Relaxed point defects in ScHf3N (Pmn21)

Each is one defect in a periodic cell, named by the atoms that it adds and removes. Nearby atoms may have rearranged, and its site needn't be the most stable one. Unless it was free, the lattice is the bulk crystal's, which may come from another functional.

Pr in place of one Sc atom (Hf36N12PrSc11), relaxed in r2SCAN:
60
Lattice="6.445 5.637 -5.1388 -6.445 5.637 -5.1388 0 0 15.4163" pbc="T T T"
Hf 0 10.27 -7.652
N 0 8.487 -6.401
Sc 0 6.627 -5.15
Hf -3.185 6.616 -5.139
Hf 3.185 6.616 -5.139
Hf -1.613 9.304 -5.092
Hf 1.613 9.304 -5.092
N -3.213 8.421 -3.84
N 3.213 8.421 -3.84
Sc -3.248 4.674 -2.597
Hf 0 4.724 -2.615
Sc 3.248 4.674 -2.597
Hf 0 10.328 -2.565
Hf -1.596 7.632 -2.525
Hf 1.596 7.632 -2.525
N 0 2.988 -1.322
N 0 8.525 -1.267
Hf -1.637 3.698 0.037
Hf 1.637 3.698 0.037
Hf -3.226 6.598 -0.014
Sc 0 6.626 -0.008
Hf 3.226 6.598 -0.014
Pr 0 0.874 0.055
Hf -1.624 9.29 0.051
Hf 1.624 9.29 0.051
N -3.225 8.391 1.3
N 3.225 8.391 1.3
Hf 0 10.281 2.546
Hf -1.637 2.012 2.645
Hf 1.637 2.012 2.645
Sc -3.23 4.669 2.565
Hf 0 4.677 2.554
Sc 3.23 4.669 2.565
Hf -1.607 7.594 2.61
Hf 1.607 7.594 2.61
N 0 2.883 3.87
N 0 8.472 3.866
Sc 0 0.984 5.126
Hf -3.234 6.578 5.136
Sc 0 6.58 5.134
Hf 3.234 6.578 5.136
Hf -1.619 3.658 5.192
Hf 1.619 3.658 5.192
Hf -1.624 9.206 5.178
Hf 1.624 9.206 5.178
N -3.224 8.393 6.444
N 3.224 8.393 6.444
Sc -3.23 4.65 7.708
Hf 0 4.67 7.715
Sc 3.23 4.65 7.708
Hf -1.603 1.977 7.757
Hf 1.603 1.977 7.757
Hf -1.608 7.605 7.762
Hf 1.608 7.605 7.762
N 0 2.868 9.011
Sc 0 0.98 10.28
Hf -1.618 3.648 10.32
Hf 1.618 3.648 10.32
Hf -1.609 2.026 12.884
Hf 1.609 2.026 12.884

Pr in place of one Hf atom (Hf35N12PrSc12, net moment 0.8 μB), relaxed in r2SCAN:
60
Lattice="6.445 5.637 -5.1388 -6.445 5.637 -5.1388 0 0 15.4163" pbc="T T T"
Hf 0 10.301 -7.711
N 0 8.494 -6.411
Hf -3.215 6.582 -5.141
Sc 0 6.602 -5.15
Hf 3.215 6.582 -5.141
Hf -1.608 9.278 -5.091
Hf 1.608 9.278 -5.091
N -3.224 8.386 -3.835
N 3.224 8.386 -3.835
Sc -3.222 4.655 -2.569
Hf 0 4.676 -2.551
Sc 3.222 4.655 -2.569
Hf 0 10.305 -2.569
Hf -1.605 7.615 -2.528
Hf 1.605 7.615 -2.528
N 0 2.851 -1.275
N 0 8.526 -1.276
Sc 0 6.657 -0.082
Sc 0 0.977 0.005
Hf -1.655 3.609 0
Hf 1.655 3.609 0
Hf -3.189 6.58 0.02
Hf 3.189 6.58 0.02
Hf -1.62 9.302 0.042
Hf 1.62 9.302 0.042
N -3.227 8.412 1.298
N 3.227 8.412 1.298
Pr 0 4.829 2.525
Hf -1.603 1.944 2.63
Hf 1.603 1.944 2.63
Sc -3.27 4.65 2.563
Sc 3.27 4.65 2.563
Hf -1.63 7.713 2.624
Hf 1.63 7.713 2.624
Hf 0 10.343 2.557
N 0 2.75 3.93
N 0 8.54 3.878
Hf -3.216 6.605 5.134
Hf 3.216 6.605 5.134
Sc 0 0.918 5.175
Hf -1.614 3.61 5.189
Hf 1.614 3.61 5.189
Sc 0 6.659 5.189
Hf -1.624 9.313 5.19
Hf 1.624 9.313 5.19
N -3.227 8.407 6.435
N 3.227 8.407 6.435
Sc -3.206 4.68 7.696
Hf 0 4.675 7.691
Sc 3.206 4.68 7.696
Hf -1.601 1.987 7.756
Hf 1.601 1.987 7.756
Hf -1.612 7.62 7.753
Hf 1.612 7.62 7.753
N 0 2.877 9.005
Sc 0 0.981 10.261
Hf -1.617 3.659 10.322
Hf 1.617 3.659 10.322
Hf -1.603 1.975 12.884
Hf 1.603 1.975 12.884

Pr in place of one N atom (Hf36N11PrSc12), relaxed in r2SCAN:
60
Lattice="6.445 5.637 -5.1388 -6.445 5.637 -5.1388 0 0 15.4163" pbc="T T T"
Hf 0.004 10.316 -7.682
N 0.004 8.485 -6.428
Hf -3.169 6.577 -5.183
Sc 0.004 6.606 -5.164
Hf 3.177 6.577 -5.184
Hf -1.589 9.29 -5.107
Hf 1.597 9.29 -5.108
N -3.154 8.431 -3.87
N 3.162 8.431 -3.871
Sc -3.168 4.634 -2.564
Sc 3.176 4.634 -2.564
Hf 0.004 4.666 -2.563
Hf -1.567 7.602 -2.533
Hf 1.575 7.602 -2.533
Hf 0.004 10.318 -2.52
N 0.005 2.855 -1.262
N 0.004 8.529 -1.27
Sc 0.004 6.649 -0.111
Sc 0.005 0.952 -0.017
Hf -1.631 3.64 0.045
Hf 1.638 3.64 0.045
Hf -3.218 6.621 -0.005
Hf 3.227 6.621 -0.005
Hf -1.572 9.33 0.063
Hf 1.581 9.33 0.063
N -3.154 8.382 1.349
N 3.162 8.382 1.349
Hf 0.004 5.063 2.225
Hf -1.857 1.657 2.411
Hf 1.865 1.657 2.411
Sc -3.215 4.634 2.573
Sc 3.223 4.634 2.573
Hf -1.58 7.639 2.638
Hf 1.588 7.639 2.638
Hf 0.004 10.327 2.61
Pr 0.002 3.029 3.769
N 0.004 8.516 3.911
Hf -3.282 6.609 5.146
Sc 0.005 6.586 5.107
Hf 3.29 6.609 5.146
Hf -1.605 9.302 5.216
Hf 1.614 9.302 5.216
Sc 0.005 0.714 5.36
Hf -1.864 3.904 5.383
Hf 1.872 3.903 5.382
N -3.215 8.4 6.448
N 3.223 8.4 6.448
Hf 0.004 4.7 7.699
Hf -1.584 7.592 7.742
Hf 1.592 7.592 7.742
Hf -1.61 1.99 7.767
Hf 1.618 1.99 7.767
Sc -3.277 4.673 7.781
Sc 3.285 4.673 7.781
N 0.004 2.894 9.013
Sc 0.004 0.994 10.289
Hf -1.609 3.65 10.334
Hf 1.617 3.65 10.334
Hf -1.596 1.978 12.898
Hf 1.604 1.978 12.898
